Relaxed structures from a DFT study of an O vacancy near the interface of amorphous Al2O3 on amorphous InGaZnO4

They can include metastable forms and reference structures, such as a clean host or a free molecule. Learned potentials proposed many of the starting structures, and made any amorphous part.

A periodic cell (Al104Ga40In40O315Zn40, charge +1, net moment 1 μB), relaxed in HSE06:
539
Lattice="11 11 0 -11 11 0 0 0 25.6374" pbc="T T T"
O 0.302 21.062 0.118
Ga -2.646 3.695 0.206
O 7.583 9.484 0.226
O -3.445 9.486 0.272
O 0.244 9.913 0.257
Ga -2.741 14.703 0.319
In 2.644 3.944 0.528
In 2.546 14.941 0.523
O 5.692 7.209 0.619
O -5.32 7.187 0.656
Zn 6.867 11.23 0.658
Zn -4.113 11.27 0.742
Zn -7.291 11.436 0.681
Zn 3.507 11.542 0.67
O -1.966 5.25 1.05
In 3.583 7.539 1.034
Ga -5.297 16.315 1.039
O -1.997 16.274 1.048
In -1.571 20.12 1.047
In -0.014 6.066 1.123
In -7.45 7.532 1.103
O 1.39 7.676 1.078
In -1.611 9.057 1.08
O -5.142 14.224 1.147
Ga 5.664 16.3 1.081
In -0.046 17.142 1.145
O 1.335 18.777 1.107
O 3.854 5.42 1.248
O 5.786 14.211 1.182
O 3.804 16.407 1.303
Zn -0.033 2.694 1.459
O -1.922 2.603 1.562
O -7.707 9.747 1.602
O 3.318 9.806 1.587
O 3.033 13.189 1.653
O -2.033 13.649 1.69
Zn -0.124 13.895 1.686
Zn 1.443 9.614 1.831
Zn -9.59 9.782 1.764
O 0.322 11.965 1.761
O -7.667 13.205 1.823
O 0.978 4.284 2.105
O -5.516 11.352 2.162
O 0.888 15.46 2.182
O 0.736 1.028 2.263
O 5.811 11.268 2.332
O -1.36 7.482 2.505
O 8.899 10.595 2.48
Ga -5.707 13.164 2.526
O -1.332 18.509 2.49
O -2.259 10.544 2.561
Ga 5.793 13.095 2.573
O -4.592 16.58 2.818
O -4.611 5.564 2.86
Zn -2.564 5.74 2.866
Zn -2.546 16.733 2.898
O 4.302 7.689 3.041
O -6.649 7.713 3.107
Ga -0.668 11.278 3.127
Ga -8.771 12.664 3.215
Ga 10.396 11.238 3.285
Zn -2.142 2.847 3.465
O 0.368 9.675 3.473
In 4.258 9.845 3.476
In -6.705 9.893 3.454
Ga 2.829 12.98 3.451
O 0.435 20.659 3.505
O 1.078 6.599 3.571
Zn -2.447 13.752 3.557
O 1.126 17.686 3.684
O 7.171 13.038 3.792
Ga 1.403 4.764 3.878
Ga -0.233 7.871 3.918
O -4.241 12.931 3.851
O 4.587 13.638 3.892
Zn -5.918 15.536 3.893
Ga -0.22 18.912 3.916
Zn 5.018 15.672 3.999
Ga 1.354 15.837 3.963
In 7.377 10.904 4.124
O -1.718 4.536 4.226
Zn 2.896 7.026 4.198
O -8.085 11.306 4.213
O 2.883 11.304 4.151
O -1.798 15.423 4.242
In 6.021 7.295 4.25
In -4.925 7.374 4.322
In -3.483 10.886 4.335
O 1.582 13.953 4.342
Zn 2.947 18.069 4.297
O 1.674 2.929 4.38
O 3.284 5.077 4.421
O 6.04 9.36 4.388
O -4.936 9.463 4.416
O -1.08 12.405 4.525
O -0.93 1.479 4.584
O 3.21 16.121 4.571
Zn 1.575 10.088 5.019
O -3.09 17.896 4.974
O -3.086 6.927 5.093
O 2.949 8.742 5.084
Zn -9.373 10.043 5.075
O -7.973 8.771 5.178
O 8.793 10.08 5.458
Ga 5.687 13.383 5.508
O -4.779 15.173 5.466
O 6.177 15.176 5.533
Ga -5.044 13.349 5.59
Zn 0.058 13.888 5.636
Zn 0.154 2.953 5.701
O -0.279 8.009 5.701
O -2.157 10.002 5.686
O -0.363 19.066 5.708
O 0.946 4.857 5.81
In -2.748 4.998 5.937
O 6.568 11.858 5.923
O 0.818 15.877 5.868
In -2.732 16.033 5.95
O -5.929 6.807 6.112
O 5.069 6.786 6.09
In 2.878 3.886 6.198
O -3.986 11.987 6.194
O -6.742 13.209 6.302
In 2.759 14.998 6.376
In 9.8 11.521 6.533
In -2.337 19.232 6.511
O 4.127 13.288 6.582
Zn 0.368 6.455 6.696
In -2.214 8.159 6.703
O -10.181 10.686 6.721
O 0.864 10.692 6.735
In -1.221 11.476 6.738
Zn 0.299 17.529 6.724
In 3.878 8.245 6.895
In -7.054 8.281 6.967
Zn -8.12 11.9 6.994
O -1.189 2.588 7.108
Zn 2.73 11.894 7.073
O -1.247 13.554 7.112
O 1.592 2.467 7.159
O 1.477 13.502 7.165
O 4.163 10.343 7.255
O -6.717 10.383 7.304
Zn -5.358 5.359 7.38
O -1.514 6.186 7.354
Zn -5.367 16.369 7.378
O -1.61 17.318 7.358
O 1.812 7.624 7.592
In 6.372 10.802 7.65
O 1.734 18.682 7.638
O -3.549 4.419 7.78
O 7.077 8.801 7.761
In -4.49 10.789 7.812
O -3.565 15.42 7.761
O 4.018 4.365 7.867
O -3.912 8.765 7.859
Ga 0.864 9.223 7.881
O 3.982 15.467 7.987
Ga 0.847 20.305 7.954
O 8.438 11.411 8.143
O -0.828 8.839 8.474
O -2.479 11.381 8.468
In 8.101 13.547 8.508
In -2.912 13.552 8.537
Ga 4.413 13.692 8.545
O 6.09 12.877 8.649
Ga -6.591 13.705 8.582
O -4.927 12.895 8.657
O -0.844 20.077 8.681
In 0.3 2.993 8.786
In 0.259 14.023 8.803
Zn -2.38 5.467 9.007
O 4.229 8.296 9
Zn -2.463 16.539 8.991
O -6.771 8.323 9.054
Ga 3.901 10.183 9.147
O 3.353 12.123 9.077
O -7.64 12.174 9.067
Ga -7.069 10.225 9.186
O -5.096 6.083 9.272
O 5.915 6.079 9.275
O 1.989 9.723 9.328
O -8.971 9.781 9.351
O -0.004 12.087 9.526
O -0.008 1.082 9.555
O -1.539 3.752 9.642
Zn 2.278 7.575 9.57
In 6.31 8.127 9.596
O -1.543 14.85 9.627
Zn 2.267 18.587 9.587
In -4.674 8.093 9.677
O 5.716 10.354 9.754
O -5.3 10.408 9.866
O 1.69 3.917 9.994
In 9.389 10.911 9.972
O 1.654 14.912 10.028
Ga -1.009 7.917 10.086
Zn -9.296 11.521 10.137
Zn 1.703 11.493 10.087
O -2.649 7.017 10.215
O -2.686 18.087 10.216
Ga -1.009 18.915 10.168
Ga 4.735 5.3 10.43
O 0.504 6.954 10.416
O -6.479 14.448 10.376
O 4.496 14.42 10.364
Ga 4.695 16.276 10.367
O 0.487 17.935 10.42
In -1.583 11.21 10.476
Zn 6.146 12.204 10.54
Zn -4.93 12.323 10.579
O 8.098 12.464 10.592
O -3.014 12.73 10.682
O 3.244 6.435 10.778
O 3.213 17.414 10.78
Ga 2.86 3.048 11.19
Ga 2.855 14.027 11.189
O -1.248 9.347 11.291
O -1.248 20.382 11.329
In 1.221 5.364 11.597
In 1.208 16.343 11.626
In -1.803 2.834 11.698
O -8.817 12.442 11.72
O 2.184 12.405 11.684
In -1.832 14.075 11.701
O -7.606 9.355 11.873
O 3.39 9.364 11.862
O -5.558 5.917 12.025
Zn -3.444 6.242 11.963
Ga -6.777 7.51 11.994
Ga 4.237 7.536 12.003
O -5.096 8.46 11.956
O 5.905 8.491 11.985
Zn -3.479 17.376 11.992
O 5.451 5.948 12.066
O -0.049 3.722 12.179
O 5.28 12.212 12.235
O -5.768 12.221 12.276
O -0.036 14.699 12.298
O -2.86 4.499 12.412
Zn -5.977 10.322 12.378
Zn 4.994 10.335 12.434
O 2.857 4.291 12.506
O -0.902 12.026 12.544
O 2.83 15.239 12.541
O -2.898 15.643 12.459
O -0.839 1.152 12.831
Ga 0.911 12.251 12.98
Ga 0.985 1.31 13.104
Ga -1.198 8.877 13.089
Ga -1.196 19.958 13.126
O -2.703 7.73 13.21
O -2.697 18.791 13.247
Ga 2.273 9.101 13.327
O 0.544 8.238 13.431
Ga -8.7 9.13 13.357
Zn 4.358 15.887 13.436
Zn 4.353 4.906 13.475
O 3.267 7.358 13.53
O 3.268 18.354 13.53
O 0.555 19.306 13.454
O 0.627 5.58 13.688
Ga -5.037 13.034 13.707
Ga 5.952 13.036 13.696
O 0.59 16.634 13.652
Ga -4.311 8.419 13.768
Ga 6.689 8.464 13.799
O -3.179 13.211 13.781
O 7.799 13.19 13.825
Al 0.002 3.986 13.925
O 1.479 10.737 13.878
O -9.44 10.784 13.943
O -5.121 14.832 14.032
O 5.882 14.839 14.025
Al -3.23 4.053 14.077
O -4.737 10.174 14.071
O 6.25 10.21 14.097
Al 0.063 15.017 14.098
Al -3.26 15.098 14.094
O 0.875 13.444 14.33
O 1.027 2.632 14.36
O -1.499 9.948 14.546
O 9.493 9.955 14.613
Al 0.652 6.961 14.678
Al 0.656 17.997 14.667
In -1.69 12.067 14.751
In 9.313 12.073 14.815
O -1.516 3.864 14.859
O -1.575 14.861 14.859
O -3.526 5.57 15.05
O -7.898 9.227 15.136
O 3.08 9.245 15.106
O -3.547 16.609 15.073
O -5.26 7.594 15.221
O 5.741 7.638 15.249
Al -7.354 7.499 15.338
Al 3.642 7.528 15.342
O 4.139 5.718 15.367
O -5.658 12.454 15.388
O 5.32 12.459 15.378
O 4.128 16.686 15.357
O -0.807 7.237 15.605
Al 1.899 10.444 15.622
O -0.791 18.253 15.625
Al -9.045 10.453 15.684
Al -4.807 10.922 15.671
Al 6.194 10.952 15.695
Al -5.167 5.67 15.825
O 1.981 6.774 15.772
O 3.059 14.385 15.811
O 1.979 17.77 15.764
O 3.079 3.42 15.863
Al -5.171 16.732 15.87
Al -1.186 8.98 16.024
O 0.676 15.258 16.035
Al 1.393 2.545 16.126
Al 2.492 5.067 16.138
Al -2.362 6.482 16.074
Al 1.382 13.51 16.067
Al 2.456 16.038 16.082
Al -2.354 17.508 16.068
Al -1.168 19.989 16.069
O -3.159 11.311 16.2
O -2.818 8.252 16.347
O 7.834 11.313 16.254
O -8.758 12.023 16.328
O 2.21 11.988 16.301
O -0.467 1.887 16.429
O 0.71 4.271 16.414
O 8.194 8.26 16.382
O 0.439 9.672 16.37
Al -6.386 13.777 16.413
Al 4.588 13.76 16.408
O 0.463 20.689 16.396
O -0.508 12.878 16.452
Al -1.156 3.578 16.701
Al -1.209 14.576 16.666
O -5.474 9.745 16.788
O 5.536 9.779 16.818
O -5.25 15.126 16.79
O 5.743 15.093 16.79
Al -4.496 8.208 16.921
Al 6.517 8.246 16.954
O -2.069 5.138 17.218
O -2.935 13.82 17.242
O 8.082 13.812 17.247
O -2.076 16.158 17.211
O -7.042 7.662 17.298
O 3.967 7.699 17.295
O -4.335 6.384 17.358
O -4.352 17.421 17.395
Al -3.715 4.32 17.633
Al -3.718 15.336 17.636
O -8.278 10.182 17.705
O 2.711 10.17 17.709
Al -6.82 9.311 17.837
Al 4.184 9.344 17.85
Al -3.091 12.155 17.752
Al 7.915 12.166 17.797
O 2.6 5.243 17.898
O -6.691 12.949 17.922
O 4.266 12.915 17.909
O 2.509 16.202 17.854
O 1.52 13.581 18.047
O 1.532 2.539 18.141
Al 0.97 9.583 18.083
Al 2.608 12.043 18.137
Al 0.976 20.598 18.101
Al -8.344 12.071 18.155
Al 2.749 6.911 18.343
Al 2.72 17.872 18.325
Al 1.125 4.339 18.495
O -0.684 14.526 18.49
O -0.707 3.482 18.559
O 1.368 7.949 18.557
O -0.81 9.094 18.572
O -4.508 11.535 18.614
Al -0.125 12.8 18.643
Al 1.145 15.303 18.646
O 1.384 18.97 18.586
O -0.809 20.096 18.579
O -4.279 8.489 18.7
O 6.752 8.526 18.733
O 6.49 11.563 18.669
Al -0.089 1.799 18.76
O 0.851 11.213 18.829
O -1.682 11.822 18.751
O 9.339 11.827 18.788
O 0.092 5.752 18.876
O -10.139 11.186 18.916
O 0.121 16.757 18.886
Al -3.798 6.784 19.143
Al -1.547 5.04 19.247
Al -1.543 16.065 19.214
Al -3.787 17.809 19.159
O -3.55 4.751 19.343
Al -0.314 7.437 19.273
O -3.531 15.763 19.34
O -2.05 17.848 19.343
Al -0.297 18.443 19.285
O -2.068 6.831 19.352
Al -5.854 12.53 19.448
Al 5.078 12.512 19.452
O -6.461 9.352 19.627
O 4.558 9.383 19.631
Al -1.515 10.309 19.645
Al 9.497 10.308 19.664
Al -4.616 9.969 19.762
Al 6.387 10 19.796
O -7.631 11.9 19.876
O 3.341 11.873 19.886
O 3.443 17.74 19.94
O 3.477 6.789 19.951
O 1.865 4.288 20.29
O -5.063 6.41 20.344
O 1.863 15.244 20.348
O 5.962 6.416 20.364
O 0.44 12.931 20.438
O -5.002 13.823 20.434
O 5.905 13.859 20.399
O -3.007 10.143 20.471
O 8.01 10.181 20.524
O 0.475 1.877 20.582
Al -6.167 7.773 20.737
Al 4.846 7.788 20.734
Al 0.947 11.213 20.716
O 2.024 9.765 20.835
Al -10.01 11.187 20.788
O -5.401 11.374 20.846
Al -4.841 15.645 20.783
Al 6.123 15.663 20.786
Al -7.19 10.507 20.921
O 5.592 11.394 20.907
O -1.228 15.724 20.945
O -1.238 4.681 20.976
Al 2.942 5.5 21.02
O 0.105 7.479 20.993
O -8.895 9.817 20.979
Al 3.714 10.441 20.956
O 0.132 18.477 21.007
O -0.585 10.401 21.093
Al 2.939 16.475 21.054
O -0.529 21.367 21.104
Al 1.351 3.071 21.443
O -4.823 8.809 21.453
O 6.177 8.82 21.453
Al 1.28 14.004 21.484
O 4.364 4.588 21.614
Al 6.511 12.77 21.725
O 4.361 15.59 21.652
Al 0.06 5.788 21.819
Al 1.64 8.185 21.763
Al -4.389 12.686 21.795
Al 0.058 16.774 21.82
Al 1.694 19.135 21.796
O -7.391 8.18 22.024
O 3.617 8.326 21.985
O 1.845 6.319 22.138
Al -3.399 9.617 22.103
Al 7.572 9.594 22.123
O 8.17 13.326 22.204
O -2.727 13.355 22.23
O 1.819 17.254 22.167
O -3.844 4.855 22.305
O -3.808 15.87 22.295
Al -2.173 4.17 22.403
O -8.272 13.418 22.43
Al -2.126 15.195 22.393
O 0.987 11.488 22.522
O 2.672 13.472 22.508
O 0.523 4.017 22.633
O 0.414 14.963 22.65
O -7.05 10.907 22.719
O 3.846 10.955 22.753
Al -0.498 21.053 22.825
Al -0.406 10.258 22.875
O -10.022 11.398 22.86
Al -6.852 14.383 22.888
Al 4.112 14.391 22.932
O -1.984 19.95 22.909
O -1.955 9.086 22.991
O -3.973 11.119 22.966
O -1.197 5.993 23.067
O 7.055 11.097 23.079
O -5.372 13.443 23.095
O 5.562 13.377 23.115
O -1.2 16.913 23.114
O 0.749 8.877 23.271
Al -8.386 11.855 23.294
Al 2.444 11.871 23.31
O 0.73 19.773 23.268
O -5.964 6.423 23.637
O 5.024 6.485 23.556
Al 4.144 7.955 23.608
Al -4.413 5.75 23.738
Al -6.84 7.888 23.653
Al -5.58 10.797 23.706
Al 5.332 10.873 23.718
Al 8.381 12.375 23.706
Al -4.442 16.767 23.694
Al -1.719 7.477 23.766
Al -1.741 18.408 23.788
Al -2.3 12.727 23.85
O 9.794 11.35 23.975
O -1.716 3.625 24.138
O -3.411 7.156 24.225
O -5.616 9.11 24.244
O 5.38 9.161 24.219
O -1.009 11.538 24.182
O -1.705 14.536 24.199
O -3.432 18.15 24.21
Al 0.064 3.848 24.284
Al 0.071 14.936 24.346
O 2.829 8.093 24.741
O -6.961 14.446 24.662
O 4.033 14.482 24.695
Al 0.497 0.641 24.771
O 2.833 19.064 24.772
Al 1.026 8.411 25.003
O -8.679 11.65 24.977
O 2.099 11.557 24.966
Al -5.271 13.649 24.986
Al 5.685 13.667 25.037
Al 1.048 19.403 25.01
O -4.32 4.582 25.114
O -5.753 11.815 25.139
O 7.465 12.933 25.138
O -4.329 15.616 25.075
O 0.4 2.363 25.197
O 1.004 4.971 25.234
O -0.734 7.663 25.234
Al -4.436 8.216 25.223
Al 6.559 8.241 25.184
O 5.16 11.819 25.217
O -3.488 12.966 25.165
O 0.993 16.143 25.217
O -0.759 18.727 25.234
O 0.516 13.589 25.392
Al 0.399 11.757 25.526
